Relaxed structures: I4/mcm Ni2B(110) on P63/mmc Tl(0001)

3 cells of Ni2B(110) on 4 of Tl(0001), with [1-13] along [11-20]; the film is strained by +0.5% and −3.7% in the plane and +1.6% along its normal. The learned potential PET-MAD placed the film on the substrate, for up to three pairs of terminations. DFT then relaxed up to 6 Å on each side of the interface, with the rest of the substrate held and the rest of the film rigid, and the same atoms of each slab alone.

The interface (24 B, 48 Ni and 20 Tl atoms), relaxed in r2SCAN+rVV10:
92
Lattice="6.9977 0 0 -3.4989 6.0602 0 0 0 40.32" pbc="T T F"
Tl 1.748 1.008 7.112
Tl 5.247 1.008 7.112
Tl -0.001 4.038 7.112
Tl 3.498 4.038 7.112
Tl -0.001 2.016 9.922
Tl 3.498 2.016 9.922
Tl -1.75 5.046 9.922
Tl 1.749 5.046 9.922
Tl 1.749 1.01 12.682
Tl 5.248 1.01 12.682
Tl 0 4.04 12.682
Tl 3.499 4.04 12.682
Tl -1.597 5.109 15.401
Tl 1.776 5.179 15.397
Tl 3.511 2.026 15.5
Tl 0.056 2.085 15.745
Tl 3.61 4.313 17.886
Tl 1.661 0.781 18.451
Tl 5.066 1.708 18.509
Tl 0.639 4.234 18.451
Ni 3.634 0.181 20.38
Ni 5.99 0.156 20.41
Ni 0.14 2.204 20.368
Ni 2.498 2.246 20.44
Ni -1.062 4.231 20.425
Ni 3.637 4.223 20.462
Ni 1.31 0.198 21.386
Ni 4.809 2.2 21.397
Ni 1.298 4.222 21.39
B 4.81 0.181 22.071
B 3.067 1.193 22.08
B 1.295 2.216 22.076
B -0.445 3.214 22.072
B -2.19 4.229 22.112
B 3.053 5.242 22.108
Ni -0.437 1.2 22.685
Ni 3.056 3.218 22.699
Ni -0.443 5.245 22.686
Ni 1.891 1.2 23.83
Ni 4.227 1.2 23.834
Ni -1.611 3.214 23.843
Ni 0.723 3.222 23.835
Ni -2.769 5.249 23.848
Ni 1.887 5.234 23.84
Ni -0.443 1.201 25.016
Ni 3.055 3.218 25.021
Ni -0.441 5.241 25.016
B 4.807 0.19 25.603
B 3.057 1.2 25.602
B 1.308 2.21 25.603
B -0.442 3.22 25.602
B -2.191 4.23 25.603
B 3.057 5.24 25.602
Ni 1.307 0.191 26.203
Ni 4.806 2.211 26.203
Ni 1.307 4.231 26.203
Ni 3.637 0.186 27.371
Ni 5.977 0.194 27.37
Ni 0.138 2.206 27.371
Ni 2.478 2.214 27.37
Ni -1.02 4.234 27.37
Ni 3.637 4.226 27.371
Ni 1.307 0.191 28.538
Ni 4.806 2.211 28.538
Ni 1.307 4.231 28.538
B 4.807 0.191 29.13
B 3.058 1.201 29.13
B 1.308 2.211 29.13
B -0.441 3.221 29.13
B -2.19 4.231 29.13
B 3.058 5.241 29.13
Ni -0.441 1.205 29.737
Ni 3.058 3.225 29.737
Ni -0.441 5.245 29.737
Ni 1.886 1.198 30.877
Ni 4.226 1.211 30.879
Ni -1.613 3.218 30.877
Ni 0.727 3.231 30.879
Ni 1.886 5.238 30.877
Ni -2.772 5.251 30.879
Ni -0.444 1.203 32.1
Ni 3.055 3.224 32.1
Ni -0.444 5.244 32.1
B 4.807 0.191 32.643
B 3.057 1.204 32.644
B 1.308 2.211 32.643
B -0.442 3.224 32.644
B -2.191 4.231 32.643
B 3.057 5.245 32.644
Ni 1.307 0.193 33.188
Ni 4.806 2.213 33.188
Ni 1.307 4.233 33.188

The strained slab of I4/mcm Ni2B(110) alone (24 B and 48 Ni atoms), relaxed in r2SCAN+rVV10:
72
Lattice="6.9977 0 0 -3.4989 6.0602 0 0 0 25.92" pbc="T T F"
Ni 3.646 0.2 6.586
Ni 5.971 0.186 6.586
Ni 0.148 2.22 6.586
Ni 2.472 2.206 6.586
Ni -1.027 4.226 6.586
Ni 3.646 4.24 6.586
Ni 1.31 0.193 7.512
Ni 4.809 2.213 7.512
Ni 1.31 4.233 7.512
B 4.809 0.193 8.222
B 3.059 1.203 8.222
B 1.31 2.213 8.222
B -0.44 3.223 8.222
B -2.189 4.233 8.222
B 3.059 5.243 8.222
Ni -0.439 1.203 8.834
Ni 3.059 3.223 8.834
Ni -0.439 5.243 8.834
Ni 1.89 1.197 9.969
Ni 4.229 1.208 9.97
Ni -1.609 3.217 9.969
Ni 0.73 3.228 9.97
Ni -2.769 5.248 9.97
Ni 1.89 5.238 9.969
Ni -0.44 1.203 11.16
Ni 3.059 3.223 11.16
Ni -0.44 5.243 11.16
B 4.81 0.192 11.738
B 3.06 1.202 11.737
B 1.311 2.212 11.738
B -0.439 3.222 11.737
B -2.188 4.232 11.738
B 3.06 5.242 11.737
Ni 1.31 0.193 12.337
Ni 4.808 2.213 12.337
Ni 1.31 4.233 12.337
Ni 3.64 0.188 13.505
Ni 5.98 0.196 13.505
Ni 0.141 2.209 13.505
Ni 2.481 2.216 13.505
Ni -1.018 4.236 13.505
Ni 3.64 4.229 13.505
Ni 1.31 0.194 14.673
Ni 4.809 2.214 14.673
Ni 1.31 4.234 14.673
B 4.81 0.194 15.265
B 3.061 1.203 15.265
B 1.311 2.214 15.265
B -0.438 3.223 15.265
B -2.188 4.234 15.265
B 3.061 5.244 15.265
Ni -0.438 1.207 15.871
Ni 3.061 3.227 15.871
Ni -0.438 5.247 15.871
Ni 1.889 1.2 17.011
Ni 4.229 1.214 17.014
Ni -1.61 3.22 17.011
Ni 0.73 3.234 17.014
Ni 1.889 5.24 17.011
Ni -2.769 5.254 17.014
Ni -0.441 1.206 18.234
Ni 3.057 3.226 18.234
Ni -0.441 5.246 18.234
B 4.81 0.193 18.778
B 3.06 1.207 18.778
B 1.311 2.213 18.778
B -0.439 3.227 18.778
B -2.188 4.233 18.778
B 3.06 5.247 18.778
Ni 1.31 0.195 19.322
Ni 4.809 2.216 19.322
Ni 1.31 4.236 19.322

The interface (24 B, 48 Ni and 20 Tl atoms), relaxed in r2SCAN+rVV10:
92
Lattice="6.9977 0 0 -3.4989 6.0602 0 0 0 40.32" pbc="T T F"
Tl 1.748 1.008 7.071
Tl 5.247 1.008 7.071
Tl -0.001 4.038 7.071
Tl 3.498 4.038 7.071
Tl -0.001 2.016 9.881
Tl 3.498 2.016 9.881
Tl -1.75 5.046 9.881
Tl 1.749 5.046 9.881
Tl 1.749 1.01 12.641
Tl 5.248 1.01 12.641
Tl 0 4.04 12.641
Tl 3.499 4.04 12.641
Tl 3.5 1.937 15.442
Tl -0.056 1.975 15.391
Tl -1.736 4.917 15.39
Tl 1.78 4.966 15.514
Tl 1.523 0.814 17.943
Tl 5.031 0.825 18.369
Tl -0.24 3.841 18.359
Tl 3.286 3.833 18.512
Ni 4.992 2.806 20.406
Ni 1.511 4.818 20.376
Ni 1.506 0.779 20.483
B 5.002 0.779 21.041
B 3.243 1.79 21.033
B 1.504 2.794 21.028
B -0.244 3.808 21.039
B -2 4.827 21.033
B 3.26 5.831 21.028
Ni -0.26 1.797 21.592
Ni 3.245 3.812 21.6
Ni -0.228 5.818 21.59
Ni 2.082 1.785 22.791
Ni 4.42 1.795 22.778
Ni -1.418 3.803 22.777
Ni 0.923 3.816 22.777
Ni -2.577 5.834 22.792
Ni 2.082 5.821 22.775
Ni -0.249 5.829 23.949
Ni -0.247 1.788 23.95
Ni 3.251 3.808 23.954
B 5 0.778 24.541
B 3.252 1.787 24.545
B 1.501 2.798 24.545
B -0.249 3.808 24.541
B -1.996 4.818 24.545
B 3.251 5.829 24.545
Ni 5.001 2.797 25.148
Ni 1.5 4.819 25.147
Ni 1.502 0.778 25.152
Ni 3.83 0.774 26.311
Ni 6.171 0.782 26.31
Ni 0.331 2.794 26.311
Ni 2.672 2.802 26.31
Ni -0.827 4.822 26.31
Ni 3.83 4.814 26.311
Ni 1.5 0.779 27.479
Ni 4.999 2.799 27.479
Ni 1.501 4.819 27.479
B 5 0.778 28.079
B 3.251 1.788 28.079
B 1.501 2.798 28.079
B -0.248 3.808 28.079
B -1.998 4.818 28.079
B 3.251 5.828 28.079
Ni -0.249 1.789 28.679
Ni 3.249 3.809 28.679
Ni -0.249 5.829 28.679
Ni 2.081 1.783 29.845
Ni 4.42 1.795 29.847
Ni -1.418 3.803 29.845
Ni 0.921 3.815 29.847
Ni -2.578 5.835 29.847
Ni 2.081 5.823 29.845
Ni -0.249 1.789 30.98
Ni 3.25 3.809 30.98
Ni -0.249 5.829 30.98
B 4.998 0.779 31.6
B 3.248 1.79 31.6
B 1.5 2.799 31.6
B -0.251 3.81 31.6
B -1.999 4.819 31.6
B 3.248 5.83 31.6
Ni 1.5 0.781 32.297
Ni 4.999 2.801 32.297
Ni 1.5 4.821 32.297
Ni 3.831 0.78 33.226
Ni 6.165 0.783 33.226
Ni 0.332 2.8 33.226
Ni 2.666 2.804 33.226
Ni -0.833 4.824 33.226
Ni 3.831 4.82 33.226

The strained slab of I4/mcm Ni2B(110) alone (24 B and 48 Ni atoms), relaxed in r2SCAN+rVV10:
72
Lattice="6.9977 0 0 -3.4989 6.0602 0 0 0 25.92" pbc="T T F"
Ni 1.501 0.772 6.578
Ni 5 2.792 6.578
Ni 1.501 4.812 6.578
B 5 0.772 7.137
B 3.25 1.783 7.137
B 1.501 2.792 7.137
B -0.248 3.803 7.137
B -1.998 4.812 7.137
B 3.25 5.823 7.137
Ni -0.248 1.783 7.689
Ni 3.251 3.803 7.689
Ni -0.248 5.823 7.689
Ni 2.081 1.776 8.89
Ni 4.421 1.789 8.89
Ni -1.418 3.796 8.89
Ni 0.922 3.809 8.89
Ni -2.577 5.829 8.89
Ni 2.081 5.816 8.89
Ni -0.248 1.782 10.041
Ni 3.251 3.802 10.041
Ni -0.248 5.822 10.041
B 5 0.772 10.643
B 3.251 1.782 10.643
B 1.501 2.792 10.643
B -0.248 3.802 10.643
B -1.997 4.812 10.643
B 3.251 5.822 10.643
Ni 1.501 0.772 11.251
Ni 5 2.792 11.251
Ni 1.502 4.812 11.251
Ni 3.83 0.768 12.41
Ni 6.171 0.776 12.41
Ni 0.332 2.788 12.41
Ni 2.672 2.796 12.41
Ni -0.827 4.816 12.41
Ni 3.83 4.808 12.41
Ni 1.501 0.773 13.578
Ni 5 2.793 13.578
Ni 1.501 4.813 13.578
B 5 0.772 14.178
B 3.251 1.781 14.178
B 1.501 2.792 14.178
B -0.248 3.801 14.178
B -1.997 4.812 14.178
B 3.251 5.821 14.178
Ni -0.249 1.782 14.778
Ni 3.25 3.802 14.778
Ni -0.249 5.822 14.778
Ni 2.081 1.776 15.944
Ni 4.42 1.788 15.946
Ni -1.418 3.796 15.944
Ni 0.921 3.808 15.946
Ni -2.578 5.828 15.946
Ni 2.081 5.816 15.944
Ni -0.248 1.782 17.08
Ni 3.251 3.802 17.08
Ni -0.248 5.823 17.08
B 4.999 0.773 17.699
B 3.248 1.783 17.7
B 1.5 2.793 17.699
B -0.251 3.803 17.7
B -1.999 4.813 17.699
B 3.248 5.823 17.7
Ni 1.501 0.774 18.396
Ni 5 2.794 18.396
Ni 1.501 4.814 18.396
Ni 3.831 0.774 19.325
Ni 6.165 0.777 19.325
Ni 0.332 2.794 19.325
Ni 2.666 2.797 19.325
Ni -0.833 4.817 19.325
Ni 3.831 4.814 19.325
